Relaxed structures: Sb4Te3

Films of Sb4Te3 with (11-20) faces were cut to different thicknesses. Each has the bulk's composition, and bare surfaces. The in-plane lattice was held at the bulk's, and all atoms relaxed.

The (11-20) surface of Sb4Te3 (R-3m), 4.3 Å film, relaxed in r2SCAN (our DFT code):
14
Lattice="14.6784 0.164 0 -1.351 7.3518 0 0 0 15.1511" pbc="T T F"
Te -0.676 3.676 6.381
Sb 7.593 2.644 6.529
Sb 5.735 4.872 6.529
Sb 1.754 1.273 6.886
Sb 11.574 6.242 6.886
Te 10.544 0.516 7.146
Te 2.783 7 7.146
Te 3.459 3.324 8.006
Te 9.869 4.192 8.006
Sb 12.249 2.567 8.265
Sb 1.078 4.949 8.265
Sb 6.41 1.196 8.622
Sb 6.917 6.32 8.622
Te 0 0 8.77

The (11-20) surface of Sb4Te3 (R-3m), 4.3 Å film, relaxed in PBEsol (our DFT code):
14
Lattice="13.7425 0 0 -1.3468 7.3288 0 0 0 15.1511" pbc="T T F"
Te -0.673 3.664 6.228
Sb 7.051 2.465 6.436
Sb 5.345 4.864 6.436
Sb 1.581 1.225 6.934
Sb 10.815 6.104 6.934
Te 9.733 0.339 7.217
Te 2.662 6.99 7.217
Te 3.336 3.325 7.934
Te 9.06 4.003 7.934
Sb 11.488 2.439 8.217
Sb 0.908 4.89 8.217
Sb 6.018 1.2 8.715
Sb 6.377 6.129 8.715
Te 0 0 8.923

The (11-20) surface of Sb4Te3 (R-3m), 4.3 Å film, relaxed in BEEF-vdW (VASP):
14
Lattice="14.6943 0.1283 0 -1.3717 7.4641 0 0 0 15.1511" pbc="T T F"
Te -0.686 3.732 6.355
Sb 7.594 2.653 6.493
Sb 5.729 4.939 6.493
Sb 1.762 1.327 6.885
Sb 11.561 6.265 6.885
Te 10.519 0.459 7.105
Te 2.803 7.133 7.105
Te 3.489 3.401 8.046
Te 9.833 4.191 8.046
Sb 12.247 2.533 8.266
Sb 1.076 5.06 8.266
Sb 6.414 1.207 8.658
Sb 6.908 6.385 8.658
Te 0 0 8.796

The (11-20) surface of Sb4Te3 (R-3m), 6.5 Å film, relaxed in r2SCAN (our DFT code):
21
Lattice="14.6784 0.164 0 -1.351 7.3518 0 0 0 17.3021" pbc="T T F"
Te 10.927 0.915 6.444
Te 2.4 6.6 6.444
Sb 1.834 1.195 6.509
Sb 11.494 6.321 6.509
Te -0.676 3.676 6.554
Sb 7.648 2.722 7.2
Sb 5.68 4.794 7.2
Te 0 0 8.651
Sb 6.093 0.812 8.651
Sb 12.45 2.578 8.651
Te 2.995 2.74 8.651
Te 10.332 4.775 8.651
Sb 0.877 4.938 8.651
Sb 7.234 6.704 8.651
Sb 7.648 2.722 10.102
Sb 5.68 4.794 10.102
Te -0.676 3.676 10.748
Sb 1.834 1.195 10.793
Sb 11.494 6.321 10.793
Te 10.927 0.915 10.858
Te 2.4 6.6 10.858

The (11-20) surface of Sb4Te3 (R-3m), 6.5 Å film, relaxed in PBEsol (our DFT code):
21
Lattice="13.7425 0 0 -1.3468 7.3288 0 0 0 17.3021" pbc="T T F"
Te 10.083 0.738 6.499
Sb 1.62 1.309 6.475
Te -0.673 3.664 6.499
Sb 10.776 6.02 6.475
Te 2.313 6.59 6.499
Sb 7.131 2.571 7.219
Sb 5.265 4.758 7.219
Te 0 0 8.651
Sb 5.475 0.579 8.651
Sb 11.554 2.314 8.651
Te 2.895 2.725 8.651
Te 9.501 4.604 8.651
Sb 0.842 5.015 8.651
Sb 6.921 6.75 8.651
Sb 7.131 2.571 10.083
Sb 5.265 4.758 10.083
Te 10.083 0.738 10.803
Sb 1.62 1.309 10.828
Te -0.673 3.664 10.803
Sb 10.776 6.02 10.828
Te 2.313 6.59 10.803

The (11-20) surface of Sb4Te3 (R-3m), 6.5 Å film, relaxed in BEEF-vdW (VASP):
21
Lattice="14.6943 0.1283 0 -1.3717 7.4641 0 0 0 17.3021" pbc="T T F"
Te 10.93 0.889 6.364
Te 2.393 6.704 6.364
Sb 1.835 1.219 6.473
Te -0.686 3.732 6.524
Sb 11.488 6.373 6.473
Sb 7.658 2.737 7.176
Sb 5.664 4.855 7.176
Te 0 0 8.651
Sb 6.085 0.805 8.651
Sb 12.444 2.577 8.651
Te 3.022 2.781 8.651
Te 10.301 4.811 8.651
Sb 0.879 5.015 8.651
Sb 7.237 6.787 8.651
Sb 7.658 2.737 10.126
Sb 5.664 4.855 10.126
Sb 1.835 1.219 10.829
Te -0.686 3.732 10.778
Sb 11.488 6.373 10.829
Te 10.93 0.889 10.938
Te 2.393 6.704 10.938

The (11-20) surface of Sb4Te3 (R-3m), 8.6 Å film, relaxed in r2SCAN (our DFT code):
28
Lattice="14.6784 0.164 0 -1.351 7.3518 0 0 0 19.4532" pbc="T T F"
Te 10.95 0.801 6.472
Te 2.377 6.715 6.472
Sb 2.103 1.55 6.633
Sb 11.224 5.966 6.633
Te -0.676 3.676 6.706
Sb 7.839 2.896 6.792
Sb 5.488 4.62 6.792
Te 0 0 8.527
Sb 12.396 2.359 8.507
Te 3.459 3.277 8.504
Te 9.869 4.239 8.504
Sb 0.932 5.157 8.507
Sb 6.42 1.197 8.613
Sb 6.907 6.319 8.613
Sb 7.583 2.643 10.84
Sb 5.745 4.873 10.84
Te 10.544 0.563 10.949
Sb 1.607 1.481 10.946
Te -0.676 3.676 10.926
Sb 11.72 6.035 10.946
Te 2.783 6.952 10.949
Te 0 0 12.747
Sb 6.164 0.944 12.661
Sb 7.164 6.572 12.661
Sb 11.9 2.29 12.82
Sb 1.428 5.226 12.82
Te 3.053 3.039 12.982
Te 10.274 4.477 12.982

The (11-20) surface of Sb4Te3 (R-3m), 8.6 Å film, relaxed in PBEsol (our DFT code):
28
Lattice="13.7425 0 0 -1.3468 7.3288 0 0 0 19.4532" pbc="T T F"
Te 10.032 0.582 6.56
Sb 1.934 1.533 6.64
Sb 10.461 5.796 6.64
Te 2.364 6.747 6.56
Te -0.673 3.664 6.704
Sb 7.327 2.759 6.784
Sb 5.068 4.569 6.784
Te 0 0 8.546
Sb 5.914 1.083 8.621
Sb 11.51 2.173 8.554
Te 3.244 3.192 8.594
Te 9.151 4.137 8.594
Sb 0.886 5.156 8.554
Sb 6.482 6.246 8.621
Sb 7.155 2.582 10.833
Sb 5.24 4.747 10.833
Te 9.825 0.472 10.86
Sb 1.559 1.492 10.899
Te -0.673 3.664 10.907
Sb 10.836 5.837 10.899
Te 2.571 6.856 10.86
Te 0 0 12.749
Sb 5.742 0.905 12.669
Sb 6.654 6.424 12.669
Sb 11.135 2.131 12.813
Sb 1.261 5.197 12.813
Te 3.037 3.082 12.894
Te 9.359 4.247 12.894

The (11-20) surface of Sb4Te3 (R-3m), 8.6 Å film, relaxed in BEEF-vdW (VASP):
28
Lattice="14.6943 0.1283 0 -1.3717 7.4641 0 0 0 19.4532" pbc="T T F"
Te 10.947 0.779 6.361
Te 2.376 6.814 6.361
Sb 2.081 1.549 6.57
Te -0.686 3.732 6.603
Sb 11.242 6.043 6.57
Sb 7.841 2.911 6.743
Sb 5.482 4.681 6.743
Sb 12.382 2.365 8.445
Sb 0.94 5.228 8.445
Te 0 0 8.537
Te 3.446 3.295 8.487
Te 9.877 4.297 8.487
Sb 6.403 1.189 8.603
Sb 6.919 6.403 8.603
Sb 7.605 2.671 10.85
Te -0.686 3.732 10.916
Sb 5.717 4.921 10.85
Te 10.563 0.565 10.966
Sb 1.626 1.496 11.009
Sb 11.696 6.097 11.009
Te 2.76 7.027 10.966
Sb 6.168 0.949 12.71
Sb 7.155 6.643 12.71
Te 0 0 12.851
Sb 11.928 2.311 12.883
Sb 1.395 5.281 12.883
Te 3.062 3.082 13.093
Te 10.261 4.511 13.093

The (11-20) surface of Sb4Te3 (R-3m), 10.8 Å film, relaxed in r2SCAN (our DFT code):
35
Lattice="14.6784 0.164 0 -1.351 7.3518 0 0 0 21.6042" pbc="T T F"
Te 11.021 0.83 6.434
Te 2.307 6.686 6.434
Sb 2.018 1.529 6.609
Te -0.676 3.676 6.594
Sb 11.309 5.987 6.609
Sb 7.768 2.861 6.873
Sb 5.559 4.655 6.873
Sb 12.336 2.403 8.495
Te 3.4 3.189 8.532
Te 9.928 4.327 8.532
Sb 0.991 5.113 8.495
Te 0 0 8.688
Sb 6.331 1.126 8.677
Sb 6.997 6.39 8.677
Te 10.812 0.681 10.802
Sb 1.72 1.34 10.802
Sb 7.569 2.617 10.802
Te -0.676 3.676 10.802
Sb 5.758 4.898 10.802
Sb 11.607 6.176 10.802
Te 2.515 6.835 10.802
Te 0 0 12.916
Sb 6.331 1.126 12.927
Sb 6.997 6.39 12.927
Sb 12.336 2.403 13.109
Te 3.4 3.189 13.072
Te 9.928 4.327 13.072
Sb 0.991 5.113 13.109
Sb 7.768 2.861 14.731
Sb 5.559 4.655 14.731
Sb 2.018 1.529 14.995
Te -0.676 3.676 15.01
Sb 11.309 5.987 14.995
Te 11.021 0.83 15.171
Te 2.307 6.686 15.171

The (11-20) surface of Sb4Te3 (R-3m), 10.8 Å film, relaxed in PBEsol (our DFT code):
35
Lattice="13.7425 0 0 -1.3468 7.3288 0 0 0 21.6042" pbc="T T F"
Te 10.084 0.627 6.488
Te 2.311 6.702 6.488
Sb 1.873 1.547 6.568
Te -0.673 3.664 6.572
Sb 10.523 5.782 6.568
Sb 7.291 2.769 6.886
Sb 5.104 4.56 6.886
Te 0 0 8.524
Sb 11.456 2.186 8.503
Sb 0.94 5.143 8.503
Te 3.184 3.084 8.637
Te 9.212 4.245 8.637
Sb 5.818 1.004 8.686
Sb 6.578 6.324 8.686
Te 9.969 0.559 10.802
Sb 1.564 1.358 10.802
Sb 7.099 2.524 10.802
Te -0.673 3.664 10.802
Sb 5.297 4.805 10.802
Sb 10.832 5.971 10.802
Te 2.427 6.77 10.802
Sb 5.818 1.004 12.918
Sb 6.578 6.324 12.918
Te 3.184 3.084 12.967
Te 9.212 4.245 12.967
Te 0 0 13.08
Sb 11.456 2.186 13.101
Sb 0.94 5.143 13.101
Sb 7.291 2.769 14.718
Sb 5.104 4.56 14.718
Sb 1.873 1.547 15.036
Te -0.673 3.664 15.032
Sb 10.523 5.782 15.036
Te 10.084 0.627 15.117
Te 2.311 6.702 15.117

The (11-20) surface of Sb4Te3 (R-3m), 10.8 Å film, relaxed in BEEF-vdW (VASP):
35
Lattice="14.6943 0.1283 0 -1.3717 7.4641 0 0 0 21.6042" pbc="T T F"
Te 11.009 0.796 6.329
Te 2.314 6.796 6.329
Sb 2.012 1.548 6.533
Te -0.686 3.732 6.505
Sb 11.31 6.045 6.533
Sb 7.767 2.877 6.804
Sb 5.556 4.715 6.804
Sb 12.331 2.395 8.438
Sb 0.991 5.197 8.438
Te 3.403 3.232 8.5
Te 9.92 4.36 8.5
Te 0 0 8.643
Sb 6.31 1.113 8.658
Sb 7.012 6.479 8.658
Te 10.787 0.657 10.802
Sb 1.734 1.365 10.802
Sb 7.587 2.64 10.802
Te -0.686 3.732 10.802
Sb 5.736 4.952 10.802
Sb 11.589 6.228 10.802
Te 2.535 6.935 10.802
Sb 6.31 1.113 12.947
Sb 7.012 6.479 12.947
Te 0 0 12.961
Te 3.403 3.232 13.105
Te 9.92 4.36 13.105
Sb 12.331 2.395 13.166
Sb 0.991 5.197 13.166
Sb 7.767 2.877 14.8
Sb 5.556 4.715 14.8
Sb 2.012 1.548 15.071
Te -0.686 3.732 15.099
Sb 11.31 6.045 15.071
Te 11.009 0.796 15.275
Te 2.314 6.796 15.275
